Relaxed point defects in CaBi4O9 (Cmc21)

Each is one defect in a periodic cell, named by the atoms that it adds and removes. Nearby atoms may have rearranged, and its site needn't be the most stable one. Unless it was free, the lattice is the bulk crystal's, which may come from another functional.

O in place of one Ca atom (Bi32Ca7O73, charge +2), loosely relaxed in r2SCAN:
112
Lattice="0 0 -11.2837 0 -11.1941 -5.6418 -12.8814 2.7985 -5.6418" pbc="T T T"
O -11.412 -8.193 -21.126
Bi -10.73 -7.018 -19.57
O -8.715 -7.471 -19.489
O -12.865 -6.435 -19.276
O -6.336 -8.539 -18.541
O -11.429 -8.632 -18.302
O -11.452 -3.058 -18.321
O -10.552 -6.106 -17.629
Bi -5.303 -10.03 -17.392
Bi -7.65 -7.187 -17.374
Bi -10.749 -4.228 -16.718
O -8.769 -3.737 -16.67
O -4.219 -6.378 -16.63
O -12.874 0.828 -16.534
O -6.182 -8.506 -15.886
O -6.495 -5.565 -15.7
O -6.486 -2.759 -15.739
O -11.441 -2.59 -15.483
O -11.458 -8.115 -15.448
O -2.233 -7.903 -14.825
O -10.73 -5.166 -14.768
O -10.578 0.481 -14.796
Bi -5.247 -1.295 -14.556
Bi -7.713 1.543 -14.634
Bi -5.15 -6.754 -14.467
Bi -7.72 -4.06 -14.491
Ca -0.005 -6.969 -14.19
Ca -12.859 1.466 -14.195
O -8.599 -7.493 -13.997
O -4.092 -10.294 -13.852
Bi -2.098 -9.812 -13.937
Bi -10.584 -7.045 -13.859
O -4.117 -4.685 -13.897
Bi -2.125 -4.214 -13.913
Bi -10.739 -1.392 -13.896
O -8.765 -1.914 -13.835
O -6.366 -8.478 -12.964
O -6.406 -5.647 -12.892
O -6.443 -2.883 -12.909
O -6.498 -0.122 -12.919
O -11.3 -8.697 -12.788
O -1.443 -5.833 -12.669
O -11.437 -3.052 -12.65
O -10.108 -6.015 -12.077
O -2.299 -8.899 -11.996
O -2.31 -3.224 -11.986
O -10.633 -0.503 -11.957
Bi -5.138 -9.978 -11.739
Bi -7.611 -7.161 -11.706
Bi -5.185 -4.327 -11.668
Bi -7.726 -1.611 -11.678
Ca -0.001 -9.874 -11.368
Ca -0.002 -4.264 -11.365
Bi -2.131 -7.029 -11.074
Bi -10.605 -4.225 -11.121
Bi -2.076 -1.311 -11.087
O -4.066 -0.571 -11.071
Bi -10.728 1.406 -11.067
O -8.741 1.886 -11.05
O -4.112 -6.537 -11.036
O -8.658 -3.679 -11.029
O -0.014 -7.575 -10.839
O -6.371 0.084 -10.159
O -6.401 -8.321 -10.087
O -6.409 -5.504 -10.098
O -6.39 -2.704 -10.088
O -11.472 -2.661 -9.89
O -1.464 -5.381 -9.841
O -1.369 0.219 -9.838
O -10.652 -5.116 -9.204
O -2.353 -2.281 -9.185
O -10.589 0.469 -9.163
O -2.222 -7.953 -9.089
Bi -5.149 -6.803 -8.896
Bi -7.603 1.582 -8.89
Bi -7.644 -4.014 -8.85
Bi -5.16 -1.233 -8.828
Ca -0.015 -6.876 -8.531
Ca -12.873 1.465 -8.529
Bi -2.171 -4.171 -8.261
O -8.764 -1.888 -8.266
Bi -10.754 -1.428 -8.274
O -4.155 -4.65 -8.225
Bi -2.295 -9.815 -8.144
O -0.026 -3.667 -8.048
O -0.076 -9.111 -7.556
O -6.46 -5.677 -7.27
O -6.421 -2.832 -7.292
O -6.43 -0.079 -7.321
O -1.504 -5.864 -7.015
O -1.422 -0.237 -7.018
O -3.008 -8.855 -6.32
O -2.281 -3.286 -6.323
O -10.623 -0.494 -6.344
O -0.054 -9.15 -6.101
Bi -7.711 -1.563 -6.071
Bi -5.227 -4.357 -6.029
Ca -0.015 -4.246 -5.716
O -0.059 -7.803 -5.641
Bi -2.318 -7.019 -5.46
Bi -2.129 -1.382 -5.421
O -4.127 -0.931 -5.417
Bi -10.765 1.424 -5.448
O -8.742 1.847 -5.419
O -0.001 -1.925 -5.192
O -6.476 0.028 -4.504
O -1.424 -5.454 -4.241
O -1.483 0.316 -4.148
O -2.294 -2.324 -3.523
O -4.291 0.885 -2.503
O -0.005 -3.668 -2.439
O -1.535 -0.284 -1.506

O in place of one Ca atom (Bi32Ca7O73, charge +4), loosely relaxed in r2SCAN:
112
Lattice="0 0 -11.2837 0 -11.1941 -5.6418 -12.8814 2.7985 -5.6418" pbc="T T T"
O -11.463 -8.179 -21.099
Bi -10.745 -7.01 -19.556
O -8.732 -7.506 -19.461
O -12.866 -6.421 -19.253
O -6.354 -8.546 -18.602
O -11.428 -8.628 -18.286
O -11.448 -3.029 -18.299
O -10.518 -6.106 -17.616
Bi -7.682 -7.188 -17.436
Ca -12.877 -7.082 -16.983
O -8.721 -9.293 -16.675
Bi -10.759 -4.23 -16.712
O -8.777 -3.72 -16.682
O -4.211 -6.374 -16.626
O -6.113 -8.572 -15.923
O -6.493 -2.739 -15.771
O -6.507 -5.556 -15.724
O -11.426 -2.586 -15.475
O -11.4 -8.089 -15.419
O -2.256 -7.896 -14.817
O -10.479 0.509 -14.829
O -10.656 -5.156 -14.723
Bi -5.136 -6.761 -14.564
Bi -7.769 -4.031 -14.56
Bi -5.252 -1.293 -14.58
Bi -7.717 1.54 -14.593
Ca -0.005 -6.954 -14.172
Ca -12.88 -4.065 -14.162
Ca -12.873 1.465 -14.172
Bi -2.092 -9.808 -13.93
O -4.155 -4.727 -13.855
Bi -2.151 -4.217 -13.894
O -8.75 -1.897 -13.854
Bi -10.728 -1.375 -13.9
O -8.563 -7.55 -13.795
Bi -10.564 -7.025 -13.793
O -12.878 -6.296 -13.182
O -6.329 -8.513 -12.96
O -6.542 -0.091 -12.963
O -6.538 -5.735 -12.888
O -6.44 -2.904 -12.928
O -11.341 -8.668 -12.777
O -1.448 -5.829 -12.651
O -11.396 -3.064 -12.641
O -2.311 -8.897 -11.985
O -9.88 -6.062 -11.976
O -2.373 -3.223 -11.975
O -10.603 -0.483 -11.965
Bi -5.077 -10.041 -11.751
Bi -7.545 -7.253 -11.773
Bi -5.299 1.15 -11.785
Bi -5.267 -4.355 -11.694
Bi -7.732 -1.622 -11.706
Ca 0 -4.26 -11.35
O -12.878 -5.011 -11.249
O -8.787 -8.985 -11.058
Bi -2.147 -7.027 -11.064
Bi -10.586 -4.236 -11.097
Bi -2.083 -1.31 -11.085
O -4.079 -0.568 -11.08
Bi -10.718 1.42 -11.052
O -4.131 -6.523 -11.02
O -8.671 -3.617 -10.994
O -0.002 -1.973 -10.876
O 0 -7.58 -10.816
O -12.875 0.873 -10.823
O -6.474 -8.29 -10.17
O -6.648 -5.676 -10.242
O -6.385 0.016 -10.195
O -6.374 -2.785 -10.095
O -11.469 -2.659 -9.876
O -1.456 -5.387 -9.836
O -1.376 0.212 -9.826
O -10.628 -5.105 -9.168
O -2.371 -2.29 -9.182
O -10.565 0.481 -9.154
O -2.229 -7.943 -9.073
Bi -5.21 -6.781 -8.932
Bi -5.147 -1.275 -8.85
Bi -7.554 1.493 -8.949
Bi -7.731 -3.965 -8.84
Ca -12.876 1.473 -8.53
O -4.17 -4.702 -8.257
Bi -2.179 -4.182 -8.27
O -8.771 -1.894 -8.273
Bi -10.768 -1.414 -8.27
O -4.081 0.86 -8.198
Bi -2.285 -9.812 -8.14
O -0.001 -3.669 -8.052
O -6.48 -5.663 -7.32
O -6.439 -2.822 -7.306
O -6.415 -0.086 -7.347
O -1.489 -5.859 -7.006
O -1.424 -0.232 -7.001
O -2.99 -8.844 -6.324
O -2.286 -3.295 -6.338
O -10.56 -0.427 -6.343
O 0.001 -9.151 -6.083
Bi -5.245 -4.347 -6.066
Bi -7.714 -1.543 -6.084
Ca -0.004 -4.251 -5.713
Bi -2.301 -7.018 -5.458
Bi -2.121 -1.396 -5.419
O -4.13 -0.94 -5.424
Bi -10.803 1.482 -5.443
O -6.481 0.058 -4.52
O -1.436 -5.444 -4.227
O -1.484 0.306 -4.139
O -2.334 -2.337 -3.524
O -4.287 0.89 -2.502
O -0.015 -3.651 -2.413
O -1.528 -0.277 -1.497

O in place of one Ca atom (Bi32Ca7O73, charge -2), loosely relaxed in r2SCAN:
112
Lattice="0 0 -11.2837 0 -11.1941 -5.6418 -12.8814 2.7985 -5.6418" pbc="T T T"
O -11.448 -8.218 -21.113
Ca -12.879 -4.15 -19.788
Bi -10.771 -7.004 -19.583
O -8.769 -7.478 -19.54
O -12.876 -6.425 -19.256
O -6.44 -8.46 -18.579
O -11.448 -8.635 -18.319
O -11.423 -3.04 -18.323
O -10.58 -6.114 -17.63
Bi -5.155 -9.962 -17.398
Bi -7.71 -7.183 -17.353
Ca -12.876 -7.054 -16.956
O -4.214 -6.472 -16.667
Bi -10.726 -4.23 -16.727
O -8.749 -3.718 -16.705
O -12.878 -4.729 -16.564
O -6.463 -8.297 -15.738
O -6.482 -5.498 -15.711
O -6.453 -2.707 -15.725
O -11.408 -8.179 -15.504
O -11.427 -2.58 -15.509
O -2.27 -7.883 -14.776
O -10.605 -5.13 -14.801
O -10.581 0.479 -14.792
Bi -5.239 -6.819 -14.498
Bi -7.702 -4 -14.497
Bi -5.169 -1.2 -14.523
Bi -7.704 1.583 -14.546
Ca -12.88 -4.12 -14.238
O -4.109 -10.243 -13.898
Bi -2.101 -9.799 -13.942
O -8.784 -7.528 -13.889
O -12.878 -6.404 -13.906
O -4.131 -4.679 -13.888
Bi -2.142 -4.208 -13.907
O -8.746 -1.865 -13.87
Bi -10.737 -1.402 -13.904
Bi -10.794 -7.013 -13.827
O -6.439 -8.487 -12.939
O -6.471 -5.663 -12.91
O -6.42 -2.872 -12.897
O -6.426 -0.084 -12.944
O -1.457 -5.841 -12.679
O -11.437 -3.055 -12.678
O -10.172 -6.009 -12.068
O -2.286 -8.917 -11.985
O -2.278 -3.294 -11.973
O -10.613 -0.518 -11.958
Bi -5.179 -9.955 -11.711
Bi -7.736 -7.193 -11.743
Bi -5.206 -4.376 -11.682
Bi -7.641 -1.544 -11.672
Ca -0.001 -4.287 -11.377
Bi -2.156 -7.032 -11.086
O -4.143 -6.551 -11.08
O -12.869 -6.259 -11.121
Bi -10.614 -4.211 -11.095
Bi -2.091 -1.375 -11.089
O -4.093 -0.896 -11.064
Bi -10.739 1.393 -11.094
O -8.742 1.842 -11.108
O -8.668 -3.648 -11.019
O -0.001 -2.016 -10.85
O -12.877 -4.933 -10.841
O -6.439 -8.324 -10.1
O -6.438 -5.503 -10.074
O -6.385 -2.707 -10.079
O -6.419 0.081 -10.103
O -1.46 -5.38 -9.872
O -11.459 -2.608 -9.863
O -1.426 0.176 -9.827
O -2.269 -7.926 -9.159
O -2.31 -2.325 -9.155
O -10.588 0.465 -9.18
O -10.597 -5.086 -9.132
Bi -5.213 -6.834 -8.872
Bi -5.142 -1.184 -8.891
Bi -7.695 1.572 -8.892
Bi -7.646 -3.998 -8.846
Ca 0 -1.348 -8.55
Ca -12.88 1.439 -8.58
O -4.098 -10.302 -8.267
Bi -2.149 -4.204 -8.263
O -8.747 -1.857 -8.252
Bi -10.74 -1.407 -8.265
Bi -2.082 -9.811 -8.19
O -4.132 -4.696 -8.214
O -0.003 -3.662 -8.052
O -6.456 -5.668 -7.257
O -6.426 -2.859 -7.256
O -6.43 -0.07 -7.273
O -11.376 2.448 -7.138
O -1.438 -5.855 -7.036
O -1.432 -0.24 -7.039
O -2.698 -8.817 -6.426
O -2.276 -3.315 -6.318
O -10.613 -0.496 -6.33
Bi -5.218 -4.366 -6.021
Bi -7.666 -1.546 -6.046
Ca -0.002 -4.264 -5.734
Bi -2.259 -7.015 -5.456
Bi -2.141 -1.403 -5.453
O -4.132 -0.933 -5.459
Bi -10.788 1.422 -5.444
O -8.778 1.872 -5.429
O -0.002 -1.974 -5.24
O -6.435 0.081 -4.473
O -1.425 -5.409 -4.224
O -1.463 0.216 -4.221
O -2.302 -2.339 -3.544
O -0.002 -3.658 -2.415
O -1.517 -0.36 -1.509

O in place of one Ca atom (Bi32Ca7O73, charge -1, atomic moments summing to 0.9 μB), loosely relaxed in r2SCAN:
112
Lattice="0 0 -11.2837 0 -11.1941 -5.6418 -12.8814 2.7985 -5.6418" pbc="T T T"
O -11.452 -8.21 -21.126
Ca -12.878 -4.158 -19.815
O -8.763 -7.464 -19.553
Bi -10.763 -7.015 -19.591
O -12.875 -6.43 -19.286
O -6.44 -8.452 -18.574
O -11.444 -8.636 -18.325
O -11.432 -3.05 -18.331
O -10.588 -6.101 -17.652
Bi -5.155 -9.955 -17.39
Bi -7.707 -7.175 -17.345
Ca -12.876 -7.063 -16.987
O -4.248 -6.47 -16.664
Bi -10.731 -4.228 -16.726
O -8.759 -3.713 -16.694
O -12.878 -4.743 -16.542
O -6.476 -8.294 -15.728
O -6.492 -5.497 -15.7
O -6.46 -2.705 -15.719
O -11.419 -8.171 -15.504
O -11.435 -2.582 -15.496
O -2.232 -7.896 -14.824
O -10.611 -5.132 -14.801
O -10.601 0.475 -14.794
Bi -5.26 -6.825 -14.475
Bi -7.709 -3.999 -14.485
Bi -5.171 -1.205 -14.515
Bi -7.699 1.578 -14.537
Ca -12.88 -4.131 -14.219
Ca -12.879 1.444 -14.197
Bi -2.108 -9.813 -13.951
O -4.115 -10.226 -13.913
O -8.789 -7.522 -13.875
O -4.131 -4.681 -13.894
Bi -2.147 -4.22 -13.909
O -8.752 -1.866 -13.86
Bi -10.737 -1.405 -13.9
Bi -10.793 -7.012 -13.833
O -12.878 -6.398 -13.78
O -6.445 -8.481 -12.935
O -6.474 -5.661 -12.898
O -6.415 -2.863 -12.892
O -6.421 -0.079 -12.942
O -1.448 -5.853 -12.688
O -11.432 -3.076 -12.657
O -10.179 -5.984 -12.064
O -2.276 -8.908 -12.007
O -2.265 -3.299 -11.981
O -10.623 -0.523 -11.959
Bi -5.181 -9.949 -11.703
Bi -7.738 -7.19 -11.725
Bi -5.208 -4.369 -11.672
Bi -7.631 -1.531 -11.657
Ca -0.002 -4.288 -11.38
O -12.876 -6.223 -11.19
Bi -2.153 -7.032 -11.086
O -4.136 -6.553 -11.072
Bi -10.569 -4.196 -11.097
Bi -2.092 -1.377 -11.091
O -4.091 -0.898 -11.056
Bi -10.741 1.395 -11.094
O -8.748 1.842 -11.102
O -12.876 -4.899 -11.018
O -8.635 -3.645 -11.019
O -0.001 -2.014 -10.861
O -6.434 -8.329 -10.095
O -6.426 -5.503 -10.064
O -6.374 -2.71 -10.068
O -6.422 0.079 -10.098
O -1.453 -5.384 -9.86
O -11.454 -2.635 -9.881
O -1.416 0.182 -9.839
O -2.261 -7.931 -9.16
O -10.632 -5.096 -9.179
O -2.286 -2.331 -9.157
O -10.603 0.456 -9.182
Bi -5.208 -6.837 -8.861
Bi -5.14 -1.184 -8.884
Bi -7.7 1.568 -8.884
Bi -7.628 -4.004 -8.824
Ca -12.879 1.434 -8.572
O -4.094 -10.299 -8.253
Bi -2.149 -4.209 -8.259
O -8.749 -1.858 -8.255
Bi -10.738 -1.417 -8.266
Bi -2.082 -9.812 -8.196
O -4.125 -4.698 -8.202
O -0.003 -3.684 -8.038
O -6.46 -5.654 -7.251
O -6.431 -0.064 -7.268
O -6.431 -2.854 -7.246
O -11.371 2.459 -7.133
O -1.442 -5.878 -7.011
O -1.433 -0.242 -7.045
O -2.696 -8.79 -6.424
O -2.265 -3.322 -6.319
O -10.627 -0.501 -6.336
Bi -5.227 -4.352 -5.999
Bi -7.667 -1.535 -6.036
Ca -0.001 -4.261 -5.721
Bi -2.305 -7 -5.458
Bi -2.139 -1.402 -5.454
O -4.127 -0.936 -5.456
Bi -10.786 1.42 -5.447
O -8.776 1.864 -5.421
O -0.001 -1.965 -5.241
O -6.432 0.08 -4.47
O -1.429 -5.436 -4.241
O -1.453 0.224 -4.221
O -2.284 -2.348 -3.545
O -0.003 -3.685 -2.445
O -1.513 -0.344 -1.5

O in place of one Bi atom (Bi31Ca8O73, charge +1, atomic moments summing to 1.7 μB), loosely relaxed in r2SCAN:
112
Lattice="0 0 -11.2837 0 -11.1941 -5.6418 -12.8814 2.7985 -5.6418" pbc="T T T"
O -11.467 -8.159 -21.137
Ca -12.844 -4.128 -19.851
Bi -10.738 -6.967 -19.557
O -8.78 -7.534 -19.473
O -6.421 -8.476 -18.571
O -11.448 -8.604 -18.32
O -11.429 -3.008 -18.328
O -10.599 -6.075 -17.608
Bi -7.708 -7.173 -17.312
O -4.108 -6.557 -16.718
Bi -10.746 -4.181 -16.729
O -8.773 -3.598 -16.649
O -6.452 -8.388 -15.746
O -6.48 -5.55 -15.714
O -6.473 -2.705 -15.694
O -11.433 -8.15 -15.51
O -11.464 -2.558 -15.499
O -2.305 -7.897 -14.779
O -10.59 -5.082 -14.791
O -10.614 0.521 -14.778
Bi -5.223 -6.896 -14.555
Bi -7.691 -4.091 -14.458
Bi -5.224 -1.18 -14.527
Bi -7.754 1.617 -14.515
Bi -2.137 -9.782 -13.897
O -8.777 -7.461 -13.863
Bi -10.772 -6.982 -13.903
O -4.09 -4.68 -13.934
Bi -2.089 -4.187 -13.935
O -8.761 -1.802 -13.879
Bi -10.785 -1.384 -13.908
O 0.001 -9.222 -13.691
O -6.476 -8.483 -12.92
O -6.41 -5.688 -12.93
O -6.399 -2.878 -12.943
O -6.518 -0.088 -12.941
O -11.468 -8.631 -12.688
O -1.436 -5.827 -12.696
O -11.485 -3.009 -12.685
O -2.312 -8.902 -11.96
O -10.651 -6.138 -11.954
O -2.316 -3.315 -11.991
O -10.571 -0.508 -11.969
Bi -5.007 -4.407 -11.893
Bi -7.835 -1.678 -11.851
Bi -7.771 -7.184 -11.778
Bi -5.241 1.116 -11.661
Bi -5.207 -9.905 -11.647
O -8.756 -3.796 -11.615
Ca -0.001 -9.836 -11.37
Ca -0.016 -4.255 -11.375
Ca -12.858 -1.469 -11.362
O -8.788 -9.248 -11.078
Bi -2.173 -6.985 -11.093
O -4.156 -6.507 -11.141
Bi -10.673 -4.201 -11.122
Bi -2.165 -1.412 -11.087
O -4.159 -0.975 -11.085
Bi -10.745 1.401 -11.096
O -8.747 1.826 -11.077
O -0.018 -7.532 -10.873
O -12.878 -4.737 -10.879
O -0.044 -1.955 -10.859
O -12.88 0.843 -10.879
O -6.49 -8.214 -10.042
O -6.479 -5.319 -10.016
O -6.42 -3.095 -10.019
O -6.46 -0.022 -10.03
O -1.47 -5.349 -9.865
O -11.322 -2.541 -9.869
O -1.477 0.239 -9.86
O -6.808 -4.175 -9.321
O -2.332 -7.889 -9.151
O -10.596 -5.085 -9.178
O -2.334 -2.294 -9.134
O -10.6 0.52 -9.143
Bi -7.715 1.489 -8.886
Bi -5.153 -1.16 -8.711
Bi -5.226 -6.971 -8.642
Ca -0.021 -6.93 -8.553
Ca -0.017 -1.322 -8.546
O -4.166 -10.242 -8.26
Bi -2.164 -9.793 -8.268
O -4.121 -4.737 -8.174
Bi -2.157 -4.193 -8.248
Bi -10.698 -1.367 -8.231
O -4.133 0.872 -8.199
O -0.025 -9.231 -8.062
O -8.675 -1.672 -8.076
O -12.863 -0.834 -8.06
O -0.024 -3.613 -8.038
O -6.388 -5.796 -7.196
O -6.197 -2.746 -7.168
O -6.445 -0.028 -7.244
O -1.442 -5.822 -7.038
O -1.442 -0.222 -7.04
O -2.302 -8.91 -6.331
O -2.313 -3.295 -6.303
O -10.633 -0.493 -6.269
Bi -5.167 -4.402 -6.083
Bi -7.593 -1.673 -6.103
Ca -0.023 -9.846 -5.73
Bi -2.122 -7.014 -5.447
Bi -2.151 -1.391 -5.444
O -4.125 -0.848 -5.423
Bi -10.772 1.415 -5.438
O -6.498 0.09 -4.502
O -1.406 -5.374 -4.224
O -1.44 0.237 -4.22
O -2.293 -2.285 -3.504
Ca -0.006 -1.331 -2.917
O -1.47 -0.238 -1.405

O in place of one Bi atom (Bi31Ca8O73, charge +3, atomic moments summing to 1.7 μB), loosely relaxed in r2SCAN:
112
Lattice="0 0 -11.2837 0 -11.1941 -5.6418 -12.8814 2.7985 -5.6418" pbc="T T T"
O -11.491 -8.142 -21.127
Ca -12.821 -4.111 -19.843
Bi -10.757 -6.948 -19.553
O -8.806 -7.584 -19.484
O -6.473 -8.512 -18.593
O -11.452 -8.573 -18.298
O -11.427 -2.992 -18.32
O -10.54 -6.023 -17.611
Bi -5.265 -10.041 -17.367
Bi -7.75 -7.215 -17.334
O -4.078 -6.463 -16.704
Bi -10.733 -4.133 -16.721
O -8.769 -3.365 -16.603
O -6.465 -8.358 -15.769
O -6.436 -5.519 -15.755
O -6.432 -2.76 -15.714
O -11.43 -8.153 -15.502
O -11.495 -2.549 -15.483
O -2.336 -7.888 -14.793
O -10.522 -5.061 -14.807
O -10.611 0.545 -14.766
Bi -5.22 -6.909 -14.532
Bi -5.232 -1.21 -14.523
Bi -7.841 1.617 -14.536
Bi -7.703 -4.064 -14.409
Bi -2.141 -9.769 -13.89
O -8.78 -7.491 -13.876
Bi -10.775 -6.969 -13.907
O -4.076 -4.702 -13.937
Bi -2.077 -4.18 -13.933
O -8.756 -1.82 -13.889
Bi -10.782 -1.37 -13.912
O -0.011 -9.198 -13.664
O -6.459 -8.511 -12.951
O -6.413 -5.686 -12.973
O -6.401 -2.873 -12.972
O -6.527 -0.097 -12.981
O -11.481 -8.617 -12.685
O -1.436 -5.821 -12.685
O -11.47 -2.995 -12.675
O -2.369 -8.894 -11.959
O -10.631 -6.131 -11.961
O -2.345 -3.302 -11.994
O -10.536 -0.493 -11.978
Bi -4.995 -4.423 -11.908
Bi -7.834 -1.655 -11.859
Bi -7.779 -7.216 -11.809
Bi -5.228 -9.964 -11.698
O -8.725 -3.806 -11.689
Ca -0.039 -4.245 -11.362
Ca -0.005 -9.823 -11.35
Ca -12.82 -1.467 -11.336
O -8.814 -9.226 -11.073
Bi -2.172 -6.978 -11.088
O -4.173 -6.504 -11.124
Bi -10.637 -4.192 -11.127
Bi -2.161 -1.408 -11.083
Bi -10.761 1.399 -11.09
O -8.754 1.838 -11.073
O -4.163 -0.956 -11.046
O -0.015 -7.518 -10.866
O -12.846 -4.721 -10.87
O -12.879 0.842 -10.868
O -0.066 -1.947 -10.835
O -6.504 -8.296 -10.069
O -6.463 -0.009 -10.081
O -6.473 -5.339 -10.041
O -6.441 -3.091 -10.029
O -1.5 -5.334 -9.848
O -11.222 -2.512 -9.845
O -1.495 0.249 -9.85
O -6.802 -4.2 -9.323
O -10.582 -5.074 -9.178
O -2.357 -7.88 -9.149
O -2.399 -2.292 -9.123
O -10.531 0.512 -9.126
Bi -7.737 1.495 -8.931
Bi -5.096 -1.144 -8.848
Bi -5.236 -7.036 -8.731
Ca -0.022 -6.915 -8.546
Ca -0.023 -1.301 -8.523
O -4.189 -10.245 -8.282
Bi -2.179 -9.785 -8.275
Bi -2.146 -4.176 -8.221
Bi -10.662 -1.35 -8.169
O -4.151 0.855 -8.187
O -0.02 -9.215 -8.075
O -4.108 -4.81 -8.099
O -12.85 -0.826 -8.053
O -0.029 -3.59 -8.015
O -8.614 -1.645 -7.855
O -6.409 -5.871 -7.24
O -6.452 -0.141 -7.248
O -6.052 -2.844 -7.139
O -1.418 -5.802 -7.024
O -1.46 -0.214 -7.026
O -2.314 -8.88 -6.337
O -2.366 -3.303 -6.274
O -10.665 -0.482 -6.225
Bi -5.181 -4.579 -6.13
Bi -7.419 -1.721 -6.065
Ca -0.029 -9.83 -5.734
Bi -2.076 -6.997 -5.444
Bi -2.169 -1.387 -5.432
O -4.142 -0.836 -5.388
Bi -10.799 1.435 -5.431
O -6.687 -0.127 -4.62
O -1.372 -5.373 -4.212
O -1.443 0.24 -4.214
O -2.31 -2.276 -3.493
Ca -0.013 -1.322 -2.907
O -1.487 -0.219 -1.398

O in place of one Bi atom (Bi31Ca8O73, charge -1), loosely relaxed in r2SCAN:
112
Lattice="0 0 -11.2837 0 -11.1941 -5.6418 -12.8814 2.7985 -5.6418" pbc="T T T"
O -11.388 -8.262 -21.215
O -6.515 -8.455 -18.566
O -11.251 -8.734 -18.296
O -11.449 -3.045 -18.299
O -10.481 -6.03 -17.515
Bi -5.185 -9.99 -17.372
Bi -7.651 -7.176 -17.174
Ca -12.593 -7.107 -17.243
O -4.166 -6.506 -16.743
Bi -10.719 -4.234 -16.682
O -8.758 -3.599 -16.598
O -6.516 -5.595 -15.761
O -6.454 -8.315 -15.712
O -6.417 -2.706 -15.718
O -11.39 -8.173 -15.486
O -11.477 -2.599 -15.498
O -2.482 -7.881 -14.833
O -10.501 0.43 -14.83
O -10.61 -5.041 -14.658
Bi -5.191 -6.829 -14.494
Bi -7.723 -3.97 -14.519
Bi -5.147 -1.257 -14.506
Bi -7.629 1.478 -14.534
Ca -12.724 1.629 -14.196
Ca -0.038 -7.008 -14.133
Bi -2.175 -9.775 -13.893
Bi -10.757 -6.987 -13.894
O -4.168 -4.689 -13.9
Bi -2.169 -4.206 -13.898
Bi -10.773 -1.392 -13.902
O -0.224 -9.231 -13.75
O -8.746 -7.466 -13.828
O -8.788 -1.936 -13.845
O -12.873 -6.412 -13.595
O -6.487 -0.04 -12.957
O -6.382 -8.479 -12.93
O -6.454 -5.722 -12.861
O -6.438 -2.86 -12.899
O -11.423 -8.639 -12.733
O -1.491 -5.858 -12.672
O -11.514 -3.03 -12.705
O -2.632 -8.87 -11.982
O -2.358 -3.332 -11.967
O -10.535 -6.125 -11.907
O -10.572 -0.607 -11.919
Bi -5.123 -10.002 -11.737
Bi -7.694 -7.27 -11.706
Bi -5.202 -4.386 -11.669
Bi -7.714 -1.578 -11.698
Ca -0.033 -4.284 -11.365
Ca -12.84 -7.094 -11.262
Bi -10.77 -4.194 -11.165
Bi -2.164 -7.056 -11.06
O -8.789 -3.698 -11.052
Bi -2.132 -1.427 -11.071
O -4.134 -0.91 -11.1
Bi -10.714 1.348 -11.095
O -4.125 -6.453 -10.971
O -8.702 1.79 -10.958
O -0.081 -7.624 -10.891
O -0.07 -2.02 -10.861
O -12.862 -4.778 -10.827
O -6.459 -8.293 -10.077
O -6.45 -5.502 -10.056
O -6.472 -2.729 -10.09
O -6.427 0.078 -10.095
O -1.504 0.209 -9.862
O -1.46 -5.371 -9.832
O -11.449 -2.67 -9.812
O -8.848 -6.496 -9.317
O -2.328 -7.897 -9.092
O -10.577 -5.132 -9.055
O -2.444 -2.317 -9.146
O -10.585 0.457 -9.147
O -10.078 -6.409 -8.867
Bi -7.683 -4.04 -8.854
Bi -5.171 -1.247 -8.899
Bi -7.7 1.496 -8.878
Bi -5.185 -6.809 -8.838
Ca -0.049 -6.958 -8.571
Ca -12.864 1.453 -8.543
Bi -2.095 -9.81 -8.257
O -4.099 -10.293 -8.225
O -4.127 -4.708 -8.18
Bi -2.137 -4.168 -8.247
O -8.774 -1.892 -8.219
Bi -10.77 -1.425 -8.24
O -4.142 0.856 -8.23
O -0.008 -3.569 -8.023
O -6.493 -5.681 -7.25
O -6.464 -2.915 -7.272
O -6.4 -0.13 -7.277
O -1.441 -5.83 -7.018
O -1.429 -0.255 -7.037
O -2.299 -8.912 -6.312
O -2.319 -3.313 -6.297
O -10.628 -0.49 -6.317
Bi -5.186 -4.409 -6.059
Bi -7.695 -1.585 -6.052
Ca -0.015 -4.275 -5.699
O -8.68 1.823 -5.554
Bi -10.715 1.424 -5.456
Bi -2.175 -7.013 -5.443
Bi -2.084 -1.397 -5.43
O -4.087 -0.902 -5.373
O -0.021 -2.021 -5.149
O -6.436 0.08 -4.397
O -1.459 -5.387 -4.204
O -1.368 0.276 -4.244
O -2.334 -2.295 -3.482
O -0.024 -3.661 -2.406
O -1.432 -0.254 -1.399
